Relaxed structures from a DFT study of interstitial H in amorphous Sn-Zn oxide (Sn:Zn = 1:2)

They can include metastable forms and reference structures, such as a clean host or a free molecule. Learned potentials proposed many of the starting structures, and made any amorphous part.

A periodic cell (HO88Sn22Zn44, charge +1), relaxed in r2SCAN:
155
Lattice="12.4303 0 0 0 12.4303 0 0 0 12.4303" pbc="T T T"
O 5.209 6.139 0.064
O 10.596 9.184 0.071
O 11.596 2.807 0.37
Zn 0.498 5.886 0.371
O 6.381 11.751 0.365
O 9.841 11.9 0.364
Zn 8.033 0.408 0.483
Zn 11.175 0.887 0.517
Sn 9.079 5.856 0.621
O 2.55 6.489 0.579
O 6.406 2.581 0.744
O 2.003 9.165 0.731
O 2.534 12.17 0.665
Sn 6.376 9.655 0.807
H 1.578 3.846 0.989
Zn 4.605 12.057 1.125
Zn 4.583 2.784 1.325
O 1 4.423 1.535
O 7.369 5.28 1.703
O 0.232 7.466 1.65
O 6.78 7.829 1.805
Sn 10.062 10.462 1.78
O 8.772 1.533 1.885
Sn 7.923 3.323 1.855
O 9.669 7.149 1.936
Zn 1.683 10.722 1.927
O 8.09 10.036 2.015
O 12.068 10.724 2.006
Sn 5.519 6.193 2.131
O 4.26 1.122 2.344
O 11.897 1.179 2.31
Sn 11.956 3.165 2.343
Sn 2.25 7.625 2.25
O 9.96 4.278 2.357
O 4.239 7.743 2.45
O 5.289 10.517 2.371
Zn 2.322 1.177 2.458
O 4.378 4.401 2.491
Zn 11.34 7.73 2.955
Sn 8.31 8.077 3.126
O 1.552 2.716 3.406
Zn 2.535 4.437 3.423
O 2.133 9.324 3.391
O 9.93 11.784 3.395
O 1.525 12.104 3.413
O 10.112 9.104 3.456
Zn 6.887 10.766 3.506
Zn 4.107 9.66 3.597
Zn 8.71 0.861 3.684
Sn 11.91 12.09 3.68
O 7.372 3.271 3.792
O 2.296 6.338 3.875
Zn 5.115 0.781 4.106
O 11.667 3.659 4.234
Zn 5.526 3.899 4.227
Sn 10.114 5.186 4.177
O 5.547 5.946 4.25
O 8.489 6.445 4.321
O 11.631 6.41 4.259
O 6.963 12.425 4.412
O 7.439 9.209 4.495
O 4.166 11.614 4.8
Zn 3.929 6.884 5.021
Zn 1.186 9.477 5.047
O 4.854 2.381 5.111
O 11.975 10.601 5.113
Zn 2.368 12.364 5.116
O 11.958 0.925 5.283
O 4.328 8.853 5.343
Zn 10.12 9.729 5.348
Zn 0.724 6.111 5.437
Sn 0.632 2.703 5.484
O 8.854 1.311 5.614
Zn 7.047 5.949 5.569
Zn 8.073 3.108 5.712
O 1.716 4.415 5.728
Zn 6.221 8.736 5.84
O 9.571 4.42 5.859
O 2.085 1.488 6.203
O 0.942 7.948 6.175
Sn 7.654 12.182 6.341
O 2.077 10.759 6.361
O 9.113 10.888 6.547
Zn 10.546 1.42 6.638
O 6.744 4.273 6.588
O 10.115 8.213 6.603
Sn 4.13 10.717 6.632
Zn 3.967 2.057 6.705
O 6.242 10.665 6.74
Zn 0.154 11.434 6.806
O 3.623 6.445 7.012
O 6.646 7.277 6.962
O 11.78 2.928 7.092
Zn 2.881 4.712 7.279
O 11.924 5.944 7.326
Zn 2.576 8.108 7.398
O 4.043 0.154 7.601
Zn 8.587 7.529 7.581
Sn 10.585 4.485 7.689
Sn 11.807 7.944 7.661
O 9.046 3.066 7.913
O 7.142 0.722 8.022
O 4.135 9.256 8.017
O 11.887 9.969 8.012
O 3.374 3.149 8.201
Zn 10.1 10.854 8.225
O 10.066 0.445 8.301
Zn 2.237 0.602 8.254
O 9.011 5.731 8.289
O 0.447 0.049 8.356
Sn 7.431 4.523 8.443
Zn 5.036 7.005 8.373
Zn 6.572 9.796 8.497
O 1.185 8.01 8.803
Zn 5.38 0.395 9.031
O 7.81 8.539 9.06
Sn 8.62 1.567 9.25
Zn 1.002 9.949 9.273
O 6.083 5.681 9.374
Zn 11.691 0.985 9.478
O 10.634 7.87 9.551
O 11.204 4.528 9.703
O 5.703 11.006 9.681
O 7.474 3.187 9.904
O 2.588 10.952 9.912
Zn 2.139 6.769 10.032
O 9.566 10.57 10.04
O 3.895 7.651 10.115
Zn 4.165 9.73 10.116
O 2.072 1.351 10.152
Sn 3.279 2.942 10.242
O 4.925 1.806 10.268
O 2.683 4.892 10.348
Zn 11.376 6.343 10.341
O 10.266 1.962 10.433
Sn 9.075 8.675 10.619
O 7.761 0.722 10.9
Zn 7.15 11.308 10.906
Zn 6.511 6.338 11.092
O 0.329 10.283 11.13
Zn 10.92 11.13 11.245
Zn 6.456 2.318 11.3
O 0.525 7.122 11.274
Sn 1.677 12.097 11.27
O 12.204 0.313 11.351
Sn 10.521 3.662 11.38
O 8.36 6.87 11.473
O 7.674 9.6 11.708
Zn 3.865 7.771 12.127
O 4.775 9.426 12.094
Zn 3.557 5.079 12.153
O 10.946 5.547 12.201
O 3.319 3.174 12.32
O 8.777 3.954 12.355
Sn 0.178 8.769 12.415

A periodic cell (HO88Sn22Zn44, charge +1), relaxed in HSE06:
155
Lattice="12.4303 0 0 0 12.4303 0 0 0 12.4303" pbc="T T T"
O 5.21 6.133 0.07
O 10.647 9.207 0.147
O 11.568 2.811 0.371
Zn 0.489 5.887 0.383
O 6.4 11.742 0.381
O 9.861 11.897 0.393
Zn 8.06 0.406 0.478
Zn 11.214 0.875 0.514
Sn 9.068 5.865 0.605
O 2.542 6.486 0.583
O 2.536 12.141 0.643
O 6.42 2.604 0.729
O 1.997 9.156 0.746
Sn 6.4 9.655 0.818
H 1.539 3.814 0.965
Zn 4.603 12.033 1.127
Zn 4.598 2.777 1.31
O 0.98 4.392 1.518
O 7.371 5.284 1.686
O 0.246 7.46 1.659
Sn 7.924 3.333 1.846
O 6.784 7.833 1.817
Sn 10.085 10.466 1.808
O 8.752 1.545 1.894
O 9.655 7.14 1.924
Zn 1.67 10.732 1.93
O 8.113 10.026 2.013
Sn 5.526 6.194 2.127
O 12.073 10.764 2.051
Sn 2.256 7.628 2.245
O 4.263 1.117 2.333
O 11.907 1.196 2.314
Sn 11.922 3.169 2.335
O 9.956 4.269 2.367
O 4.238 7.727 2.433
O 5.308 10.506 2.378
Zn 2.333 1.196 2.496
O 4.39 4.408 2.47
Zn 11.327 7.707 2.936
Sn 8.319 8.075 3.122
O 1.558 2.738 3.423
Zn 2.529 4.452 3.365
O 2.138 9.319 3.386
O 9.944 11.79 3.407
O 1.527 12.123 3.426
O 10.115 9.097 3.454
Zn 6.909 10.758 3.507
Zn 4.109 9.654 3.595
Zn 8.713 0.858 3.688
Sn 11.917 12.113 3.691
O 7.38 3.293 3.776
O 2.295 6.339 3.857
Zn 5.123 0.771 4.105
O 11.675 3.679 4.214
Zn 5.528 3.889 4.197
Sn 10.107 5.181 4.174
O 5.544 5.942 4.233
O 8.496 6.44 4.305
O 11.604 6.412 4.263
O 6.973 12.413 4.425
O 7.449 9.193 4.487
O 4.161 11.617 4.809
Zn 3.926 6.878 5.016
Zn 1.188 9.483 5.044
O 4.861 2.379 5.1
O 11.986 10.629 5.123
Zn 2.362 12.362 5.134
O 11.949 0.968 5.258
O 4.322 8.848 5.341
Zn 0.704 6.121 5.431
Zn 10.133 9.741 5.35
Sn 0.627 2.723 5.468
O 8.846 1.309 5.622
Zn 7.043 5.94 5.553
Zn 8.079 3.111 5.702
O 1.68 4.43 5.754
Zn 6.215 8.748 5.827
O 9.582 4.418 5.854
O 2.073 1.509 6.191
O 0.933 7.955 6.179
Sn 7.661 12.184 6.345
O 2.09 10.75 6.363
Zn 10.55 1.432 6.641
O 6.758 4.27 6.593
O 10.126 8.234 6.621
Sn 4.131 10.73 6.632
O 9.11 10.898 6.551
Zn 3.965 2.061 6.689
O 6.236 10.681 6.727
Zn 0.177 11.403 6.837
O 6.649 7.277 6.933
O 3.614 6.434 7.019
O 11.778 2.951 7.075
Zn 2.838 4.704 7.298
O 11.903 5.958 7.35
Zn 2.585 8.108 7.403
O 4.031 0.158 7.593
Zn 8.585 7.528 7.569
Sn 10.585 4.488 7.688
Sn 11.81 7.948 7.662
O 9.059 3.067 7.917
O 7.155 0.719 8.019
O 4.161 9.271 8.006
O 11.891 9.959 8.035
Zn 2.219 0.679 8.235
O 3.343 3.128 8.204
Zn 10.094 10.852 8.234
O 0.446 0.074 8.345
O 10.062 0.448 8.307
O 9.007 5.724 8.27
Zn 5.053 6.966 8.341
Sn 7.448 4.512 8.433
Zn 6.505 9.792 8.483
O 1.183 7.995 8.799
Zn 5.374 0.399 9.019
O 7.776 8.55 9.031
Sn 8.626 1.568 9.247
Zn 0.998 9.918 9.307
O 6.106 5.668 9.359
Zn 11.682 0.972 9.491
O 10.605 7.866 9.558
O 11.177 4.529 9.708
O 5.691 11.016 9.69
O 7.488 3.185 9.888
O 2.576 10.934 9.934
Zn 2.145 6.772 10.051
O 3.894 7.661 10.125
Zn 4.16 9.734 10.139
O 9.58 10.541 10.05
O 2.087 1.346 10.17
O 4.931 1.831 10.247
Sn 3.28 2.936 10.246
O 2.696 4.877 10.34
Zn 11.361 6.346 10.349
O 10.257 1.971 10.434
Sn 9.028 8.666 10.572
O 7.769 0.719 10.892
Zn 7.124 11.31 10.921
Zn 6.499 6.319 11.085
O 0.337 10.267 11.155
O 12.215 0.29 11.344
Zn 6.466 2.313 11.285
O 0.514 7.122 11.281
Zn 10.916 11.077 11.291
Sn 1.681 12.09 11.265
Sn 10.51 3.663 11.379
O 8.35 6.874 11.466
O 7.68 9.592 11.708
Zn 3.893 7.767 12.141
O 4.802 9.423 12.118
Zn 3.548 5.075 12.158
O 10.931 5.542 12.204
O 3.326 3.169 12.31
O 8.782 3.969 12.356
Sn 0.192 8.756 12.427

A periodic cell (HO88Sn22Zn44, charge +1), relaxed in r2SCAN:
155
Lattice="12.4303 0 0 0 12.4303 0 0 0 12.4303" pbc="T T T"
Zn 2.455 4.699 0.011
Sn 0.189 8.8 0.016
O 10.597 9.204 0.024
O 6.357 11.724 0.323
O 9.818 11.909 0.341
O 11.534 2.856 0.371
Zn 7.975 0.458 0.482
Zn 11.079 0.945 0.521
Zn 0.124 5.905 0.573
O 2.767 6.49 0.613
O 6.506 2.42 0.736
Sn 9.011 5.848 0.704
O 2.029 9.186 0.728
O 2.566 12.179 0.709
Sn 6.37 9.623 0.755
Zn 4.648 12.097 1.151
Zn 4.703 2.798 1.337
O 1.073 4.545 1.502
O 7.286 5.238 1.731
O 0.237 7.536 1.698
O 6.788 7.803 1.758
Sn 10.049 10.478 1.759
O 8.864 1.534 1.863
Sn 7.954 3.303 1.86
O 9.666 7.242 1.897
O 8.076 10.042 2.006
Zn 1.705 10.701 1.956
O 12.072 10.664 1.983
O 12.085 1.126 2.195
Sn 12.272 3.12 2.241
Sn 5.516 6.185 2.174
Sn 2.301 7.645 2.203
O 9.778 4.42 2.28
O 5.256 10.489 2.304
Zn 2.356 1.122 2.437
O 4.3 1.159 2.353
O 4.414 4.404 2.472
O 4.284 7.738 2.545
Zn 11.329 7.79 3
Sn 8.301 8.105 3.118
Zn 2.512 4.513 3.21
O 1.635 2.727 3.329
O 9.975 11.821 3.347
O 2.159 9.312 3.401
O 1.564 12.068 3.427
O 10.089 9.15 3.481
Zn 6.842 10.773 3.457
Zn 4.12 9.681 3.612
Sn 11.948 12.093 3.643
Zn 8.731 0.868 3.665
O 7.343 3.184 3.774
O 2.29 6.36 3.836
Zn 5.138 0.815 4.139
O 11.654 3.624 4.059
Sn 10.121 5.167 4.111
O 11.611 6.419 4.246
Zn 5.532 3.892 4.298
O 5.551 5.925 4.281
O 8.504 6.47 4.307
O 6.981 12.411 4.385
O 7.367 9.214 4.455
O 4.204 11.611 4.787
Zn 3.915 6.904 4.978
Zn 1.212 9.489 5.059
O 12.002 10.632 5.119
Zn 2.406 12.388 5.126
O 11.948 0.961 5.215
O 4.9 2.367 5.195
Sn 0.609 2.729 5.434
Zn 0.721 6.159 5.393
O 4.336 8.873 5.364
Zn 10.166 9.744 5.364
O 8.868 1.288 5.595
Zn 7.082 5.978 5.564
Zn 8.098 3.093 5.662
O 1.636 4.452 5.692
O 9.606 4.395 5.802
Zn 6.23 8.723 5.848
O 2.095 1.557 6.083
O 0.944 7.967 6.198
Sn 7.668 12.162 6.311
O 2.101 10.781 6.353
O 6.769 4.272 6.523
O 9.128 10.881 6.548
Zn 10.559 1.422 6.608
O 10.109 8.25 6.645
Sn 4.151 10.692 6.616
Zn 3.891 2.049 6.741
O 6.264 10.642 6.762
Zn 0.21 11.472 6.816
O 11.771 2.946 7.045
O 3.601 6.455 6.954
O 6.651 7.284 6.985
Zn 2.821 4.727 7.178
O 11.911 5.96 7.328
Zn 2.564 8.083 7.465
O 4.063 0.132 7.597
Zn 8.596 7.534 7.625
Sn 10.583 4.495 7.661
Sn 11.809 7.954 7.677
O 9.056 3.047 7.869
O 7.196 0.696 8.002
O 4.082 9.28 8.046
O 11.941 9.992 8.019
O 3.446 3.279 8.187
O 8.985 5.712 8.248
Zn 10.151 10.874 8.206
O 0.521 0.133 8.332
O 10.131 0.456 8.288
Zn 5.006 6.926 8.322
Sn 7.434 4.462 8.384
Zn 2.378 0.305 8.516
Zn 6.641 9.765 8.511
O 1.153 7.968 8.86
Zn 5.457 0.368 8.991
Sn 8.659 1.552 9.233
O 7.797 8.458 9.164
O 6.062 5.601 9.32
Zn 1.009 9.904 9.324
Zn 11.747 1.029 9.466
O 10.664 7.874 9.557
O 11.145 4.545 9.695
O 5.738 10.981 9.67
O 7.532 3.185 9.893
O 2.583 11 9.918
O 3.82 7.493 9.975
O 9.594 10.582 10.011
O 4.989 1.828 10.134
Zn 2.045 6.629 10.07
Zn 4.185 9.704 10.082
Sn 3.352 2.993 10.189
O 2.179 1.35 10.267
Zn 11.41 6.342 10.347
O 10.285 1.965 10.427
O 2.218 4.704 10.458
Sn 9.152 8.702 10.67
O 7.778 0.717 10.874
Zn 6.722 6.431 10.855
Zn 7.198 11.308 10.882
O 0.353 10.313 11.158
Zn 10.924 11.185 11.232
Zn 6.451 2.33 11.259
Sn 1.664 12.111 11.345
O 12.202 0.349 11.36
Sn 10.443 3.685 11.365
O 0.507 7.084 11.404
O 8.42 6.916 11.52
O 7.746 9.646 11.731
Zn 3.961 7.521 11.934
O 4.875 9.186 11.948
O 3.82 3.397 12.148
H 4.994 5.197 12.166
O 10.833 5.572 12.185
O 8.697 3.976 12.322
O 5.421 6.052 12.375

A periodic cell (HO88Sn22Zn44, charge +1), relaxed in HSE06:
155
Lattice="12.4303 0 0 0 12.4303 0 0 0 12.4303" pbc="T T T"
Sn 0.191 8.779 0.018
O 10.626 9.222 0.062
O 6.375 11.716 0.341
O 11.516 2.861 0.385
O 9.833 11.908 0.37
Zn 7.995 0.463 0.477
Zn 11.11 0.937 0.515
Zn 0.123 5.903 0.573
O 2.741 6.501 0.596
O 6.514 2.444 0.72
Sn 9.014 5.846 0.704
O 2.01 9.175 0.739
O 2.559 12.155 0.703
Sn 6.388 9.622 0.767
Zn 4.653 12.077 1.161
Zn 4.71 2.8 1.318
O 1.078 4.524 1.469
O 7.276 5.246 1.704
O 0.242 7.528 1.699
O 6.785 7.812 1.78
Sn 10.062 10.481 1.782
O 8.838 1.549 1.875
Sn 7.946 3.315 1.853
O 9.652 7.245 1.886
O 8.095 10.033 2.004
Zn 1.681 10.695 1.964
O 12.068 10.685 2.025
O 12.107 1.125 2.19
Sn 12.301 3.105 2.23
Sn 5.525 6.189 2.183
Sn 2.299 7.642 2.195
O 4.304 1.157 2.341
O 9.74 4.439 2.282
O 5.275 10.478 2.312
Zn 2.364 1.113 2.45
O 4.425 4.415 2.454
O 4.277 7.721 2.517
Zn 11.315 7.772 2.984
Sn 8.309 8.103 3.117
Zn 2.515 4.524 3.163
O 1.642 2.737 3.314
O 2.161 9.298 3.396
O 9.986 11.827 3.353
O 1.561 12.072 3.438
O 10.089 9.146 3.479
Zn 6.862 10.765 3.461
Zn 4.119 9.666 3.605
Zn 8.735 0.867 3.669
Sn 11.952 12.108 3.65
O 7.342 3.208 3.76
O 2.289 6.359 3.819
O 11.663 3.639 4.018
Zn 5.14 0.812 4.141
Sn 10.111 5.161 4.102
O 11.585 6.415 4.245
Zn 5.527 3.883 4.278
O 5.545 5.925 4.274
O 8.507 6.467 4.294
O 6.987 12.402 4.399
O 7.38 9.202 4.451
O 4.201 11.612 4.794
Zn 3.908 6.896 4.984
Zn 1.211 9.495 5.057
O 12.01 10.656 5.127
Zn 2.4 12.383 5.139
O 11.926 1.001 5.182
O 4.896 2.368 5.192
Sn 0.594 2.743 5.419
Zn 0.702 6.169 5.383
O 4.337 8.871 5.361
Zn 10.176 9.754 5.369
O 8.856 1.291 5.601
Zn 8.1 3.1 5.65
Zn 7.077 5.977 5.557
O 1.601 4.46 5.703
O 9.624 4.386 5.79
Zn 6.229 8.734 5.841
O 2.079 1.577 6.045
O 0.933 7.971 6.201
Sn 7.675 12.166 6.312
O 2.114 10.772 6.355
O 6.786 4.274 6.533
Zn 10.555 1.437 6.608
Sn 4.156 10.696 6.608
O 9.126 10.893 6.553
Zn 3.867 2.049 6.729
O 10.124 8.265 6.659
O 6.263 10.657 6.751
Zn 0.228 11.444 6.844
O 11.769 2.965 7.028
O 3.59 6.447 6.966
O 6.657 7.29 6.97
Zn 2.78 4.723 7.192
O 11.895 5.971 7.356
Zn 2.568 8.087 7.467
O 4.054 0.125 7.59
Zn 8.6 7.534 7.624
Sn 10.585 4.497 7.66
Sn 11.812 7.957 7.682
O 9.072 3.05 7.877
O 7.216 0.69 7.999
O 4.093 9.295 8.035
O 11.937 9.986 8.037
O 3.425 3.271 8.189
O 8.989 5.704 8.228
Zn 10.141 10.874 8.219
O 0.53 0.146 8.327
O 10.133 0.463 8.296
Zn 5.015 6.901 8.315
Sn 7.454 4.458 8.379
Zn 6.618 9.776 8.5
Zn 2.387 0.281 8.551
O 1.15 7.966 8.856
Zn 5.464 0.374 8.97
O 7.8 8.486 9.142
Sn 8.668 1.555 9.234
O 6.098 5.602 9.312
Zn 0.995 9.888 9.352
Zn 11.747 1.021 9.473
O 10.647 7.875 9.566
O 11.118 4.54 9.702
O 5.733 10.988 9.672
O 7.535 3.178 9.87
O 2.57 10.998 9.935
O 3.823 7.509 9.985
O 9.609 10.565 10.028
O 4.986 1.837 10.113
Zn 2.052 6.635 10.078
Zn 4.186 9.707 10.088
Sn 3.349 2.983 10.182
O 2.194 1.338 10.296
O 10.281 1.97 10.436
O 2.228 4.694 10.436
Zn 11.384 6.338 10.351
Sn 9.127 8.698 10.65
O 7.785 0.715 10.866
Zn 6.719 6.388 10.887
Zn 7.175 11.309 10.901
Zn 6.453 2.324 11.241
O 0.366 10.303 11.186
Zn 10.924 11.147 11.275
O 12.211 0.33 11.355
Sn 10.44 3.682 11.372
O 0.492 7.083 11.399
Sn 1.662 12.101 11.356
O 8.421 6.915 11.524
O 7.744 9.634 11.732
Zn 3.97 7.54 11.951
O 4.887 9.202 11.973
O 3.833 3.403 12.123
H 4.976 5.202 12.19
O 10.829 5.561 12.193
O 8.703 3.987 12.318
Zn 2.468 4.704 12.416
O 5.406 6.053 12.387

A periodic cell (HO88Sn22Zn44, charge -1), relaxed in r2SCAN:
155
Lattice="12.4303 0 0 0 12.4303 0 0 0 12.4303" pbc="T T T"
Sn 0.142 8.729 0.004
O 5.234 6.18 0.066
O 10.551 9.166 0.086
O 11.597 2.826 0.38
Zn 0.541 5.812 0.394
O 6.374 11.769 0.396
O 9.876 11.941 0.366
Zn 8.024 0.479 0.469
Zn 11.269 0.898 0.491
O 2.588 6.469 0.584
O 6.445 2.556 0.722
Sn 9.106 5.847 0.661
O 1.99 9.146 0.708
O 2.561 12.091 0.696
Sn 6.396 9.667 0.827
Zn 4.586 12.033 1.147
Zn 4.61 2.76 1.298
O 7.342 5.292 1.685
O 0.217 7.503 1.673
O 0.876 4.644 1.795
O 6.786 7.854 1.842
Sn 10.062 10.479 1.777
O 8.758 1.537 1.916
Sn 7.932 3.34 1.861
O 9.665 7.188 1.945
Zn 1.681 10.694 1.93
O 8.096 10.061 2.038
O 12.064 10.715 2.013
Sn 5.521 6.21 2.124
Sn 2.239 7.616 2.239
O 11.969 1.178 2.288
Sn 12.103 3.188 2.32
O 9.861 4.348 2.331
O 4.261 1.123 2.357
O 4.395 4.408 2.447
O 4.233 7.756 2.432
O 5.295 10.51 2.392
Zn 2.316 1.173 2.454
Zn 2.438 4.506 3.04
Zn 11.33 7.716 2.983
Sn 8.318 8.082 3.161
O 1.565 2.711 3.41
O 2.133 9.315 3.388
O 9.944 11.799 3.397
O 1.532 12.084 3.405
O 10.112 9.12 3.48
Zn 6.877 10.76 3.539
Zn 4.119 9.606 3.597
Zn 8.714 0.862 3.702
Sn 11.922 12.107 3.679
O 7.345 3.293 3.789
O 2.306 6.339 3.872
Zn 5.117 0.762 4.113
O 11.589 3.591 4.206
Zn 5.475 3.898 4.176
Sn 10.104 5.149 4.168
O 5.535 5.939 4.251
O 8.481 6.439 4.335
O 11.582 6.418 4.314
O 6.969 12.42 4.434
O 7.426 9.204 4.525
O 4.189 11.576 4.788
Zn 3.903 6.825 5.049
Zn 1.185 9.479 5.044
O 4.947 2.363 5.131
O 11.989 10.623 5.133
Zn 2.393 12.336 5.089
O 11.945 0.932 5.281
O 4.316 8.805 5.342
Zn 0.738 6.108 5.39
Zn 10.133 9.764 5.359
Sn 0.619 2.722 5.463
O 8.838 1.323 5.626
Zn 7.034 5.933 5.58
Zn 8.026 3.109 5.706
O 1.623 4.433 5.822
O 9.537 4.41 5.858
Zn 6.196 8.718 5.867
O 2.094 1.484 6.098
O 0.935 7.946 6.167
O 2.087 10.752 6.347
Sn 7.642 12.202 6.375
Zn 10.539 1.42 6.642
O 6.727 4.27 6.624
O 10.092 8.255 6.628
Sn 4.137 10.73 6.648
O 9.125 10.926 6.555
Zn 3.952 2.117 6.659
O 6.255 10.657 6.751
Zn 0.209 11.453 6.842
O 3.599 6.391 7.049
O 6.643 7.262 6.977
O 11.761 2.925 7.086
O 11.887 5.944 7.331
Zn 2.773 4.687 7.388
Zn 2.581 8.092 7.393
O 4.073 0.166 7.544
Zn 8.564 7.54 7.603
Sn 11.792 7.928 7.647
Sn 10.568 4.478 7.679
O 9.043 3.047 7.913
O 4.141 9.239 7.986
O 11.916 9.967 8.016
O 7.148 0.72 8.066
O 3.085 2.984 8.15
Zn 2.267 0.774 8.196
Zn 10.123 10.868 8.227
O 0.5 0.148 8.339
O 10.096 0.456 8.324
O 9.005 5.738 8.268
Zn 5.006 6.949 8.419
Sn 7.445 4.512 8.467
Zn 6.59 9.858 8.534
O 1.169 7.914 8.789
Zn 5.252 0.512 9.098
O 7.827 8.589 9.08
Sn 8.634 1.565 9.282
Zn 0.954 9.807 9.325
O 6.148 5.707 9.398
Zn 11.746 1.047 9.486
O 10.647 7.884 9.57
O 11.148 4.535 9.696
O 5.652 11.076 9.674
O 4.965 2.174 10.025
O 7.612 3.25 9.982
Zn 2.178 6.75 10.033
O 2.54 10.607 10.017
O 9.599 10.588 10.041
O 3.951 7.667 10.11
Zn 4.226 9.675 10.106
O 2.68 0.857 10.17
O 2.968 5.011 10.219
Sn 3.018 2.902 10.265
H 1.226 2.986 10.322
Zn 11.383 6.34 10.348
O 10.287 1.932 10.474
Sn 9.097 8.707 10.655
O 7.719 0.752 10.914
Zn 7.071 11.356 10.931
Zn 6.549 6.355 11.118
O 0.243 10.248 11.159
Zn 10.929 11.198 11.241
O 12.329 0.327 11.328
Zn 6.371 2.451 11.252
O 0.539 7.082 11.305
Sn 1.755 11.929 11.269
Sn 10.523 3.664 11.387
O 8.384 6.906 11.52
O 7.676 9.655 11.708
Zn 3.606 5.064 12.101
Zn 3.878 7.769 12.13
O 4.804 9.423 12.116
O 10.941 5.555 12.191
O 3.439 3.171 12.277
O 8.781 3.959 12.365

A periodic cell (HO88Sn22Zn44, charge -1), relaxed in HSE06:
155
Lattice="12.4303 0 0 0 12.4303 0 0 0 12.4303" pbc="T T T"
Sn 0.148 8.72 0.02
O 5.238 6.19 0.067
O 10.589 9.196 0.134
O 11.558 2.828 0.403
Zn 0.528 5.816 0.397
O 6.393 11.758 0.408
O 9.878 11.933 0.397
Zn 8.034 0.486 0.47
Zn 11.266 0.894 0.486
O 2.586 6.485 0.571
O 6.457 2.564 0.712
Sn 9.11 5.841 0.678
O 1.977 9.139 0.726
O 2.551 12.073 0.688
Sn 6.415 9.668 0.839
Zn 4.59 12.008 1.15
Zn 4.623 2.758 1.288
O 0.923 4.602 1.744
O 7.319 5.296 1.656
O 0.225 7.491 1.68
Sn 10.073 10.48 1.805
O 8.747 1.558 1.921
Sn 7.925 3.354 1.853
O 9.644 7.218 1.922
O 6.78 7.864 1.861
Zn 1.666 10.688 1.94
O 8.11 10.056 2.044
Sn 5.525 6.213 2.119
O 12.063 10.718 2.058
Sn 2.242 7.614 2.229
O 4.268 1.115 2.343
O 12.04 1.153 2.258
Sn 12.191 3.144 2.303
O 9.786 4.402 2.314
O 4.412 4.417 2.432
O 4.229 7.74 2.422
O 5.307 10.5 2.398
Zn 2.326 1.143 2.456
Zn 2.462 4.514 3.013
Zn 11.309 7.703 2.967
Sn 8.318 8.086 3.163
O 1.586 2.709 3.404
O 2.137 9.298 3.385
O 9.964 11.815 3.397
O 1.54 12.075 3.426
O 10.108 9.12 3.489
Zn 6.887 10.755 3.545
Zn 4.122 9.585 3.591
Zn 8.719 0.866 3.703
Sn 11.935 12.113 3.684
O 7.349 3.301 3.776
O 2.305 6.339 3.854
Zn 5.125 0.766 4.112
O 11.592 3.594 4.134
Sn 10.096 5.139 4.146
Zn 5.484 3.897 4.163
O 5.535 5.94 4.238
O 8.491 6.442 4.321
O 11.564 6.404 4.296
O 6.979 12.414 4.446
O 7.423 9.192 4.521
O 4.189 11.589 4.803
Zn 3.904 6.822 5.044
Zn 1.19 9.485 5.042
O 4.929 2.372 5.118
O 11.999 10.646 5.146
Zn 2.39 12.339 5.111
O 11.923 0.978 5.234
O 4.309 8.801 5.342
Sn 0.602 2.732 5.445
Zn 0.729 6.123 5.368
Zn 10.149 9.77 5.371
O 8.834 1.319 5.634
Zn 7.035 5.938 5.568
Zn 8.043 3.114 5.696
O 1.589 4.438 5.817
O 9.566 4.401 5.839
Zn 6.185 8.724 5.865
O 2.071 1.506 6.084
O 0.925 7.95 6.169
O 2.101 10.743 6.35
Sn 7.651 12.202 6.376
Zn 10.544 1.422 6.647
Zn 3.936 2.108 6.646
O 6.748 4.271 6.622
O 10.11 8.268 6.647
Sn 4.141 10.749 6.648
O 9.123 10.931 6.563
O 6.252 10.675 6.742
Zn 0.236 11.411 6.878
O 6.649 7.263 6.963
O 11.753 2.947 7.057
O 3.588 6.384 7.056
Zn 2.728 4.681 7.391
O 11.875 5.954 7.36
Zn 2.594 8.099 7.394
O 4.053 0.172 7.543
Zn 8.566 7.542 7.6
Sn 10.569 4.482 7.677
Sn 11.801 7.93 7.652
O 9.057 3.054 7.918
O 4.157 9.269 7.978
O 11.917 9.956 8.044
O 7.16 0.721 8.054
Zn 2.246 0.825 8.206
O 3.079 2.98 8.154
O 9.005 5.73 8.244
Zn 10.114 10.863 8.244
O 0.48 0.186 8.309
O 10.084 0.457 8.334
Zn 4.995 6.903 8.434
Sn 7.46 4.508 8.453
Zn 6.539 9.841 8.517
O 1.173 7.908 8.784
Zn 5.258 0.505 9.079
O 7.807 8.594 9.069
Sn 8.634 1.569 9.277
O 6.178 5.697 9.397
Zn 0.951 9.776 9.368
Zn 11.729 1.024 9.505
O 10.623 7.878 9.577
O 11.121 4.533 9.704
O 5.657 11.076 9.681
O 7.588 3.232 9.944
O 4.941 2.143 10.041
O 2.527 10.625 10.033
Zn 2.18 6.757 10.052
O 3.949 7.687 10.109
Zn 4.213 9.697 10.124
O 9.603 10.558 10.057
O 2.623 0.881 10.186
O 2.991 5.017 10.201
Sn 3.023 2.91 10.271
H 1.246 3.037 10.345
Zn 11.363 6.339 10.358
O 10.273 1.947 10.478
Sn 9.063 8.69 10.629
O 7.729 0.746 10.904
Zn 7.069 11.348 10.942
Zn 6.572 6.326 11.129
Zn 6.372 2.434 11.238
O 0.258 10.238 11.188
O 12.315 0.302 11.328
O 0.523 7.094 11.307
Zn 10.916 11.135 11.295
Sn 1.741 11.937 11.276
Sn 10.513 3.667 11.395
O 8.4 6.901 11.53
O 7.678 9.635 11.714
Zn 3.606 5.075 12.092
Zn 3.912 7.774 12.134
O 4.821 9.436 12.14
O 10.938 5.545 12.202
O 3.458 3.183 12.266
O 8.775 3.977 12.347
